Relaxed structures from a DFT study of an N vacancy near the interface of Si3N4 on Si(001)

They can include metastable forms and reference structures, such as a clean host or a free molecule. Learned potentials proposed many of the starting structures, and made any amorphous part.

A periodic cell (H18N71Si163, charge +3), relaxed in r2SCAN:
252
Lattice="11.5491 0 0 0 11.5491 0 0.5542 0.4135 28.1478" pbc="T T T"
N 6.889 3.528 0.029
Si 6.588 8.946 0.044
N 11.445 5.025 0.081
H 0.101 6.01 0.209
N 6.606 10.636 0.155
N 4.057 3.941 0.446
N 4.181 0.212 0.584
Si 9.749 0.439 0.802
Si 9.962 4.545 0.952
Si 9.742 8.462 0.955
Si 2.5 3.462 1.121
Si 5.657 3.8 1.201
Si 2.57 11.53 1.237
Si 2.823 7.735 1.326
Si 5.67 11.41 1.421
Si 5.223 7.836 1.543
Si 9.982 2.364 2.237
Si 2.138 5.673 2.348
Si 9.783 6.381 2.379
Si 5.892 5.807 2.508
Si 9.642 10.18 2.506
Si 6.005 1.924 2.583
Si 2.165 9.638 2.588
Si 2.283 1.824 2.71
Si 5.722 9.666 2.945
Si 8.046 2.165 3.734
Si 0.195 6.042 3.698
Si 0.22 2.147 3.796
Si 7.884 6.046 3.767
Si 0.101 9.883 3.776
Si 3.975 5.767 3.89
Si 7.823 9.854 3.965
Si 4.158 1.936 4.058
Si 3.837 9.745 4.226
Si 0.181 4.112 5.13
Si 7.93 4.083 5.128
Si 0.164 0.227 5.209
Si 7.897 0.278 5.239
Si 0.163 7.921 5.154
Si 7.856 7.882 5.25
Si 4.042 3.929 5.317
Si 3.956 7.692 5.324
Si 4.002 0.124 5.506
Si 9.827 4.058 6.53
Si 9.806 0.184 6.612
Si 2.062 4.031 6.581
Si 6.021 4.033 6.568
Si 2.018 7.85 6.615
Si 5.931 7.84 6.603
Si 9.804 7.86 6.562
Si 2.008 0.205 6.699
Si 6.011 0.188 6.689
Si 9.802 2.152 7.932
Si 5.963 2.146 7.985
Si 2.026 2.152 8.001
Si 2.044 5.935 7.973
Si 5.952 5.93 7.968
Si 9.801 5.951 7.951
Si 2.061 9.77 7.981
Si 5.964 9.758 7.977
Si 9.8 9.775 7.958
Si 3.998 2.156 9.3
Si 7.893 2.153 9.319
Si 3.997 5.962 9.295
Si 7.874 5.952 9.319
Si 7.874 9.739 9.339
Si 4.011 9.771 9.305
Si 11.673 2.151 9.364
Si 11.695 5.939 9.354
Si 11.704 9.742 9.356
Si 4 0.182 10.59
Si 7.867 0.184 10.596
Si 11.705 0.171 10.631
Si 3.977 4.07 10.683
Si 7.852 4.064 10.717
Si 7.85 7.825 10.74
Si 3.997 7.852 10.703
Si 11.696 4.06 10.756
Si 11.703 7.829 10.762
Si 5.928 0.219 11.919
Si 2.094 0.201 11.96
Si 5.891 4.088 12.049
Si 9.774 11.666 11.954
Si 2.096 4.081 12.106
Si 9.764 4.066 12.099
Si 2.101 7.838 12.126
Si 5.899 7.833 12.104
Si 9.762 7.79 12.123
Si 9.777 2.042 13.259
Si 5.861 2.119 13.306
Si 2.048 9.858 13.34
Si 5.95 9.872 13.28
Si 2.132 2.097 13.354
Si 9.735 9.776 13.361
Si 2.111 5.942 13.599
Si 5.857 5.919 13.56
Si 9.761 5.916 13.597
Si 7.825 1.98 14.53
Si 11.706 2.018 14.582
Si 4.029 10.03 14.587
Si 7.804 9.759 14.72
Si 11.658 9.796 14.692
Si 4.017 2.185 14.799
Si 7.77 5.825 14.94
Si 11.729 5.924 14.976
Si 4 5.948 15.111
Si 4.086 8.246 16.012
Si 7.773 11.73 16.005
Si 11.591 11.73 16.013
Si 7.849 3.695 16.066
Si 11.697 3.791 16.075
Si 3.985 0.275 16.152
Si 7.75 7.861 16.16
Si 11.761 7.993 16.199
Si 3.976 3.82 16.551
H 9.56 9.809 17.123
Si 9.651 0.679 17.307
Si 9.793 3.141 17.275
Si 9.702 8.325 17.32
Si 2.232 8.727 17.341
Si 1.947 11.795 17.394
Si 5.915 8.548 17.509
Si 5.941 11.709 17.523
Si 6.135 3.192 17.63
Si 1.796 3.304 17.704
H 5.458 6.471 17.816
N 6.041 10.105 18.311
N 2.05 10.259 18.253
N 1.613 1.645 18.464
N 2.559 7.478 18.494
N 6.108 1.62 18.582
N 5.527 7.098 18.634
N 6.794 4.419 18.771
N 9.844 3.982 18.866
N 1.355 4.523 18.911
H 11.431 7.144 19.001
H 6.803 10.095 19.008
N 3.997 5.192 19.326
Si 3.924 6.937 19.362
N 11.099 9.902 19.436
Si 9.897 11.168 19.429
Si 8.282 4.084 19.65
Si 1.222 7.342 19.585
Si 9.795 8.728 19.623
Si 11.363 4.242 19.748
Si 5.66 5.222 19.714
Si 1.207 10.158 19.804
Si 0.791 1.365 20.047
N 8.722 10.083 20.15
N 10.676 0.877 20.231
Si 2.499 4.868 20.22
H 10.071 1.662 20.445
Si 6.318 1.781 20.364
N 7.76 2.695 20.601
N 0.541 2.928 20.644
N 1.544 8.731 20.584
N 1.787 6.324 20.786
N 1.604 11.538 20.804
H 4.06 10.252 20.854
N 9.315 7.764 20.992
N 8.435 5.067 21.07
N 4.133 7.261 21.102
N 10.989 5.067 21.259
H 6.08 8.473 21.265
N 5.814 5.263 21.391
N 6.049 0.497 21.524
Si 2.555 7.754 21.531
Si 8.351 9.196 21.627
N 3.166 4.35 21.732
Si 9.646 6.163 21.681
H 6.712 5.555 21.752
N 6.63 9.149 21.792
N 4.012 10.367 21.869
Si 11.286 3.482 22.034
Si 8.339 3.601 21.976
Si 4.321 5.706 22.106
Si 5 1.8 22.176
Si 2.703 11.474 22.209
N 3.257 1.579 22.28
N 9.808 2.765 22.343
Si 5.72 10.524 22.316
H 11.631 8.771 22.512
Si 2.569 3.092 22.781
H 11.065 11.546 22.801
N 11.345 7.959 23.05
N 2.451 8.07 23.123
N 0.877 3.027 23.187
N 9 9.533 23.242
N 9.332 6.411 23.412
N 8.016 3.818 23.676
N 4.31 5.901 23.82
Si 9.856 8.08 23.835
N 2.146 10.846 23.797
N 10.931 11.514 23.811
N 8.256 0.932 23.862
N 5.49 2 23.854
Si 9.13 2.404 23.878
Si 1.142 7.417 23.939
N 1.419 5.771 24.042
N 6.084 10.803 24.022
H 4.482 7.932 24.215
Si 9.269 11.073 24.183
N 3.141 3.509 24.324
Si 2.703 9.248 24.319
Si 6.629 0.852 24.467
H 0.666 5.245 24.477
Si 8.431 5.328 24.469
Si 2.889 5.181 24.687
N 4.334 8.814 24.695
Si 12.027 2.743 24.813
Si 0.842 11.537 24.768
N 7.087 6.305 24.873
N 10.313 2.523 25.034
Si 5.542 5.637 24.989
Si 4.508 2.783 25.065
N 1.44 8.423 25.329
Si 5.587 9.757 25.304
N 1.327 1.488 25.526
N 10.132 8.389 25.56
N 5.274 4.14 25.77
N 11.978 4.09 25.873
N 8.854 10.834 25.867
N 9.14 4.879 26.001
N 11.938 10.708 26.146
N 6.614 0.987 26.211
Si 10.34 3.724 26.223
N 3.959 1.733 26.323
N 7.014 8.838 26.292
Si 11.698 9.031 26.259
N 2.853 5.326 26.433
Si 6.798 7.074 26.433
Si 8.853 9.219 26.355
N 5.218 6.522 26.535
N 4.778 10.564 26.543
Si 2.335 1.72 26.931
Si 5.063 0.625 27.003
Si 4.473 5.063 27.04
H 4.051 10.031 27.002
Si 8.042 11.929 27.042
Si 1.453 4.583 27.122
H 10.284 3.26 27.614
Si 8.607 5.08 27.666
N 7.808 6.575 27.688
Si 12.035 11.066 27.822
N 9.076 1.324 27.915
N 2.082 3.192 27.92
H 2.992 8.323 28.044
N 11.635 9.242 28.03
N 2.061 11.896 28.002
H 7.77 2.971 28.111
H 8.401 7.304 28.075
N 8.87 8.991 28.068

A periodic cell (H18N71Si163, net moment 1 μB), relaxed in r2SCAN:
252
Lattice="11.5491 0 0 0 11.5491 0 0.5542 0.4135 28.1478" pbc="T T T"
N 6.867 3.544 0.033
Si 6.574 8.966 0.03
N 11.41 5.027 0.096
N 6.565 10.656 0.107
H 0.116 5.991 0.274
N 4.045 3.945 0.466
N 4.168 0.233 0.56
Si 9.724 0.469 0.789
Si 9.932 4.562 0.989
Si 9.734 8.481 0.96
Si 2.488 3.466 1.145
Si 5.646 3.81 1.218
Si 2.561 11.527 1.229
Si 2.821 7.732 1.324
Si 5.656 11.427 1.403
Si 5.22 7.846 1.535
Si 9.97 2.372 2.223
Si 2.131 5.671 2.345
Si 9.778 6.4 2.377
Si 5.889 5.821 2.51
Si 9.64 10.213 2.478
Si 5.995 1.926 2.579
Si 2.171 9.646 2.572
Si 2.271 1.809 2.703
Si 5.722 9.688 2.922
Si 8.037 2.165 3.729
Si 0.189 6.061 3.705
Si 0.204 2.149 3.792
Si 7.878 6.057 3.773
Si 0.105 9.888 3.768
Si 3.97 5.778 3.891
Si 7.83 9.852 3.948
Si 4.147 1.933 4.058
Si 3.846 9.739 4.217
Si 0.181 4.111 5.114
Si 7.928 4.083 5.12
Si 0.167 7.93 5.147
Si 0.165 0.224 5.199
Si 7.892 0.27 5.229
Si 7.851 7.892 5.244
Si 4.045 3.931 5.305
Si 3.948 7.706 5.323
Si 4.003 0.123 5.497
Si 9.825 4.059 6.522
Si 9.806 0.178 6.606
Si 2.06 4.031 6.57
Si 6.017 4.031 6.566
Si 2.018 7.849 6.621
Si 5.928 7.839 6.605
Si 9.806 7.861 6.558
Si 2.011 0.2 6.695
Si 6.009 0.184 6.69
Si 9.805 2.149 7.923
Si 9.806 5.949 7.943
Si 5.971 2.144 7.986
Si 2.032 2.151 7.994
Si 2.046 5.932 7.968
Si 5.961 5.931 7.966
Si 2.059 9.767 7.987
Si 5.964 9.755 7.984
Si 9.798 9.768 7.96
Si 4.001 2.15 9.303
Si 7.902 2.144 9.325
Si 7.88 5.944 9.321
Si 11.701 5.928 9.348
Si 4.001 5.952 9.295
Si 7.875 9.735 9.35
Si 4.01 9.771 9.318
Si 11.678 2.145 9.358
Si 11.704 9.743 9.365
Si 4.005 0.181 10.609
Si 7.88 0.178 10.616
Si 11.7 0.172 10.642
Si 3.989 4.064 10.69
Si 7.87 4.06 10.724
Si 4.003 7.84 10.711
Si 7.861 7.814 10.75
Si 11.701 4.054 10.753
Si 11.711 7.813 10.759
Si 5.938 0.215 11.937
Si 2.089 0.197 11.972
Si 9.782 11.666 11.988
Si 2.098 4.069 12.104
Si 5.905 4.075 12.053
Si 9.782 4.06 12.107
Si 2.104 7.821 12.132
Si 5.907 7.82 12.112
Si 9.78 7.776 12.124
Si 5.866 2.118 13.328
Si 9.776 2.051 13.295
Si 2.062 9.845 13.343
Si 5.967 9.86 13.292
Si 2.122 2.095 13.368
Si 9.783 9.75 13.375
Si 2.123 5.917 13.609
Si 5.87 5.901 13.571
Si 9.784 5.906 13.608
Si 7.822 2.015 14.568
Si 11.703 2.013 14.613
Si 4.036 10.001 14.586
Si 7.849 9.732 14.701
Si 11.699 9.763 14.732
Si 4.005 2.184 14.8
Si 7.794 5.83 14.941
Si 11.745 5.909 14.999
Si 4.009 5.905 15.118
Si 4.122 8.19 15.977
Si 7.821 11.708 15.961
Si 11.625 11.711 16.036
Si 3.994 0.266 16.129
Si 7.811 3.736 16.125
Si 11.674 3.78 16.119
Si 7.771 7.853 16.163
Si 11.845 7.957 16.262
Si 3.967 3.793 16.584
H 9.614 9.767 17.159
Si 9.666 0.663 17.306
Si 9.748 3.142 17.309
Si 9.748 8.277 17.323
Si 2.38 8.631 17.416
Si 5.984 11.676 17.416
Si 1.982 11.763 17.405
Si 5.899 8.48 17.481
Si 6.11 3.204 17.708
Si 1.78 3.303 17.733
N 6.047 10.091 18.2
N 2.123 10.216 18.259
N 6.196 1.546 18.505
N 1.62 1.627 18.485
N 2.8 7.349 18.549
N 5.661 7.277 18.718
H 6.408 6.594 18.802
N 9.751 3.974 18.912
N 1.306 4.519 18.945
H 11.596 7.168 18.919
H 6.812 10.063 18.887
N 6.571 4.272 19.03
Si 4.209 6.698 19.406
Si 9.911 11.142 19.417
N 4.019 4.951 19.5
Si 1.379 7.295 19.54
N 11.143 9.883 19.464
Si 9.851 8.686 19.628
Si 8.169 4.084 19.714
Si 11.301 4.236 19.763
Si 1.261 10.129 19.794
Si 6.958 1.241 20.117
Si 0.779 1.352 20.051
N 8.762 10.028 20.114
N 10.667 0.848 20.252
Si 2.446 4.852 20.284
H 10.066 1.639 20.449
Si 5.321 4.026 20.355
N 1.684 8.708 20.527
N 7.695 2.689 20.709
N 0.492 2.914 20.655
N 1.754 6.309 20.835
H 4.022 10.238 20.844
N 1.607 11.529 20.8
N 9.309 7.747 21.005
H 6.141 8.742 21.006
N 8.371 5.071 21.123
N 4.193 7.099 21.175
N 10.945 5.059 21.276
N 5.975 0.645 21.447
Si 2.622 7.698 21.516
H 6.532 5.616 21.602
Si 8.36 9.21 21.602
Si 9.604 6.15 21.703
N 6.63 9.281 21.721
N 3.087 4.357 21.832
N 5.771 4.961 21.755
N 4.014 10.413 21.85
Si 4.973 1.963 22.035
Si 11.251 3.478 22.047
Si 8.284 3.62 22.046
N 3.242 1.625 22.249
Si 4.299 5.665 22.228
Si 2.703 11.509 22.192
Si 5.701 10.633 22.269
N 9.774 2.783 22.376
H 11.611 8.772 22.469
Si 2.519 3.091 22.839
H 11.043 11.574 22.788
N 11.332 7.982 23.04
N 2.443 8.095 23.093
N 0.831 3.016 23.211
N 8.98 9.54 23.23
N 9.318 6.419 23.44
N 8.239 0.95 23.842
N 5.47 2.083 23.768
N 8.017 3.818 23.753
Si 9.846 8.091 23.83
N 2.141 10.879 23.78
N 10.912 11.528 23.799
Si 9.124 2.417 23.913
N 4.22 5.952 23.925
Si 1.137 7.447 23.917
N 6.054 10.866 23.977
N 1.372 5.801 24.085
H 4.465 7.939 24.215
Si 9.247 11.086 24.169
Si 2.701 9.274 24.285
Si 6.597 0.918 24.417
N 3.086 3.523 24.378
H 0.598 5.299 24.509
Si 8.413 5.341 24.506
Si 2.831 5.203 24.748
N 4.333 8.842 24.662
Si 12 2.748 24.843
Si 0.827 11.551 24.756
N 7.055 6.31 24.891
Si 4.491 2.809 25.049
Si 5.504 5.652 25.02
N 10.294 2.517 25.08
N 1.437 8.461 25.303
Si 5.582 9.793 25.26
N 1.314 1.493 25.527
N 10.125 8.41 25.55
N 5.25 4.149 25.79
N 8.829 10.848 25.846
N 11.964 4.094 25.896
N 9.138 4.9 26.033
N 11.915 10.727 26.132
N 6.594 1.026 26.167
Si 11.693 9.05 26.249
N 3.949 1.737 26.293
Si 10.326 3.732 26.259
N 7.005 8.853 26.269
Si 8.843 9.236 26.348
Si 6.779 7.09 26.445
N 2.823 5.346 26.488
N 4.773 10.589 26.503
N 5.203 6.531 26.572
Si 2.332 1.724 26.928
Si 8.017 0.404 27.015
Si 5.057 0.643 26.986
H 4.066 10.04 26.976
Si 4.452 5.072 27.071
Si 1.429 4.579 27.16
H 10.294 3.267 27.643
Si 8.594 5.097 27.696
N 7.801 6.598 27.693
Si 12.017 11.09 27.811
N 9.049 1.341 27.888
N 2.075 3.184 27.932
H 2.99 8.329 28.043
N 11.622 9.261 28.017
N 2.057 11.891 27.984
H 7.76 2.99 28.123
H 8.395 7.328 28.076
N 8.858 9.017 28.058

A periodic cell (H18N71Si163, charge -1), relaxed in r2SCAN:
252
Lattice="11.5491 0 0 0 11.5491 0 0.5542 0.4135 28.1478" pbc="T T T"
N 6.859 3.51 0.03
Si 6.575 8.918 0.049
N 11.399 5.029 0.067
H 0.088 5.999 0.233
N 6.588 10.601 0.169
N 4.027 3.943 0.458
N 4.161 0.18 0.592
Si 9.727 0.441 0.812
Si 9.926 4.546 0.961
Si 9.727 8.448 0.974
Si 2.469 3.464 1.137
Si 5.63 3.786 1.205
Si 2.813 7.717 1.335
Si 2.549 11.507 1.251
Si 5.65 11.383 1.431
Si 5.21 7.817 1.553
Si 9.973 2.361 2.217
Si 2.117 5.658 2.348
Si 9.769 6.369 2.374
Si 5.878 5.79 2.512
Si 9.631 10.186 2.49
Si 5.985 1.904 2.575
Si 2.157 9.627 2.588
Si 2.268 1.807 2.702
Si 5.711 9.653 2.949
Si 8.031 2.155 3.722
Si 0.177 6.045 3.708
Si 0.201 2.142 3.793
Si 7.869 6.038 3.771
Si 0.093 9.87 3.78
Si 3.958 5.761 3.893
Si 7.822 9.835 3.962
Si 4.141 1.925 4.059
Si 3.832 9.722 4.233
Si 0.176 4.1 5.12
Si 7.922 4.07 5.12
Si 0.158 0.217 5.2
Si 7.885 0.263 5.228
Si 0.157 7.914 5.153
Si 7.846 7.873 5.248
Si 4.037 3.919 5.31
Si 3.938 7.687 5.328
Si 3.995 0.116 5.499
Si 9.818 4.053 6.524
Si 9.799 0.176 6.606
Si 2.054 4.026 6.575
Si 6.011 4.026 6.567
Si 2.011 7.836 6.624
Si 5.921 7.83 6.607
Si 9.799 7.851 6.564
Si 2.003 0.197 6.697
Si 6.003 0.181 6.689
Si 9.799 2.147 7.925
Si 9.8 5.942 7.948
Si 2.026 2.148 7.997
Si 5.965 2.142 7.987
Si 2.041 5.926 7.974
Si 5.956 5.926 7.97
Si 2.055 9.761 7.983
Si 5.959 9.75 7.98
Si 9.792 9.765 7.958
Si 7.896 2.148 9.326
Si 3.996 2.152 9.305
Si 7.874 5.945 9.325
Si 3.996 5.954 9.299
Si 7.87 9.737 9.348
Si 4.006 9.771 9.314
Si 11.672 2.149 9.359
Si 11.697 5.929 9.352
Si 11.702 9.742 9.358
Si 4.003 0.182 10.605
Si 7.874 0.182 10.61
Si 11.701 0.173 10.632
Si 3.985 4.068 10.694
Si 7.864 4.064 10.727
Si 4 7.846 10.711
Si 11.7 4.058 10.757
Si 7.855 7.819 10.751
Si 11.706 7.818 10.758
Si 5.934 0.225 11.934
Si 2.087 0.208 11.966
Si 9.783 11.669 11.971
Si 2.096 4.079 12.111
Si 5.899 4.085 12.059
Si 9.78 4.07 12.104
Si 2.099 7.834 12.13
Si 5.903 7.83 12.116
Si 9.775 7.784 12.125
Si 5.867 2.126 13.329
Si 9.787 2.053 13.272
Si 2.055 9.86 13.338
Si 5.962 9.875 13.291
Si 2.136 2.103 13.37
Si 9.771 9.764 13.368
Si 2.122 5.937 13.61
Si 5.867 5.916 13.577
Si 9.774 5.915 13.609
Si 7.842 2.021 14.54
Si 11.708 2.023 14.597
Si 4.027 10.037 14.579
Si 7.843 9.751 14.704
Si 11.687 9.784 14.722
Si 4.014 2.21 14.814
Si 7.789 5.824 14.948
Si 11.741 5.925 14.993
Si 4.004 5.936 15.126
Si 4.109 8.236 15.976
Si 7.815 11.736 15.957
Si 11.619 11.731 16.031
Si 4.006 0.289 16.14
Si 7.803 3.714 16.108
Si 11.683 3.789 16.1
Si 7.76 7.863 16.156
Si 11.824 7.982 16.251
Si 3.981 3.833 16.6
H 9.603 9.787 17.141
Si 9.665 0.69 17.3
Si 9.763 3.167 17.297
Si 9.728 8.298 17.322
Si 2.344 8.699 17.397
Si 6.004 11.727 17.449
Si 1.978 11.796 17.4
Si 5.901 8.547 17.47
Si 6.11 3.236 17.736
Si 1.787 3.319 17.72
N 6.048 10.139 18.2
N 2.1 10.26 18.263
N 1.617 1.647 18.479
N 6.195 1.557 18.519
N 2.758 7.473 18.556
H 6.338 6.62 18.709
N 5.661 7.387 18.73
N 6.785 4.585 18.76
N 9.809 4.017 18.882
N 1.315 4.536 18.924
H 11.583 7.214 18.933
H 6.747 10.103 18.951
N 3.982 5.142 19.339
Si 4.183 6.852 19.389
Si 9.921 11.153 19.41
N 11.14 9.893 19.451
Si 8.212 4.197 19.635
Si 1.359 7.36 19.565
Si 9.836 8.717 19.629
Si 11.327 4.254 19.756
Si 1.254 10.154 19.808
Si 5.38 4.22 19.91
Si 0.778 1.366 20.048
N 8.755 10.071 20.131
N 10.666 0.861 20.241
Si 2.475 4.905 20.211
Si 6.146 1.935 20.288
H 10.053 1.649 20.42
N 7.651 2.788 20.592
N 0.49 2.922 20.641
N 1.658 8.747 20.585
N 1.763 6.336 20.818
N 1.602 11.543 20.812
H 4.016 10.194 20.877
N 9.342 7.78 21.012
N 8.398 5.131 21.094
H 6.152 8.616 21.076
N 4.192 7.132 21.174
N 10.965 5.069 21.278
N 5.982 0.565 21.49
N 5.746 4.928 21.491
H 6.553 5.547 21.451
Si 2.624 7.71 21.537
Si 8.364 9.217 21.611
N 3.101 4.309 21.725
Si 9.629 6.171 21.696
N 6.641 9.196 21.757
N 4.002 10.35 21.887
Si 11.231 3.471 22.028
Si 8.236 3.65 21.966
Si 4.332 5.603 22.121
Si 2.694 11.466 22.22
N 3.228 1.551 22.344
Si 4.989 1.838 22.251
N 9.73 2.787 22.32
Si 5.718 10.577 22.27
H 11.63 8.743 22.471
Si 2.528 3.064 22.785
H 11.047 11.543 22.814
N 11.338 7.97 23.059
N 2.446 8.057 23.125
N 0.828 3.005 23.184
N 8.989 9.542 23.247
N 9.32 6.423 23.436
N 7.977 3.83 23.695
N 4.265 5.873 23.842
Si 9.847 8.088 23.835
N 2.127 10.826 23.812
N 10.915 11.513 23.824
N 8.232 0.934 23.887
N 5.454 1.958 23.943
Si 9.084 2.423 23.858
Si 1.135 7.409 23.93
N 1.389 5.762 24.049
N 6.084 10.792 24.005
H 4.479 7.932 24.182
Si 9.249 11.078 24.196
N 3.098 3.488 24.339
Si 2.694 9.231 24.317
Si 6.61 0.833 24.502
H 0.625 5.241 24.469
Si 8.402 5.334 24.471
Si 2.856 5.164 24.693
N 4.325 8.793 24.698
Si 11.992 2.73 24.81
Si 0.828 11.525 24.777
N 7.048 6.296 24.881
N 10.276 2.529 25.015
Si 5.504 5.617 24.993
Si 4.466 2.769 25.099
N 1.429 8.406 25.334
Si 5.574 9.752 25.282
N 1.29 1.48 25.543
N 10.122 8.385 25.564
N 5.236 4.129 25.796
N 11.95 4.076 25.873
N 8.837 10.823 25.881
N 9.115 4.88 26.006
N 6.593 0.958 26.243
Si 10.309 3.717 26.215
N 11.924 10.694 26.153
N 6.999 8.825 26.295
Si 11.688 9.017 26.264
N 3.922 1.727 26.364
N 2.817 5.316 26.445
Si 6.766 7.061 26.435
Si 8.84 9.205 26.361
N 5.186 6.515 26.544
N 4.753 10.554 26.522
Si 5.032 0.607 27.017
Si 2.296 1.713 26.955
H 4.033 10.008 26.977
Si 1.416 4.575 27.128
Si 4.438 5.062 27.053
Si 8.02 11.907 27.069
H 10.261 3.236 27.595
Si 8.58 5.063 27.671
N 7.775 6.557 27.692
Si 12.007 11.058 27.83
N 9.045 1.315 27.926
N 2.039 3.188 27.939
N 11.616 9.231 28.036
N 2.035 11.879 28.013
H 7.754 2.956 28.13
H 8.378 7.284 28.068
H 2.985 8.315 28.052
N 8.857 8.963 28.07
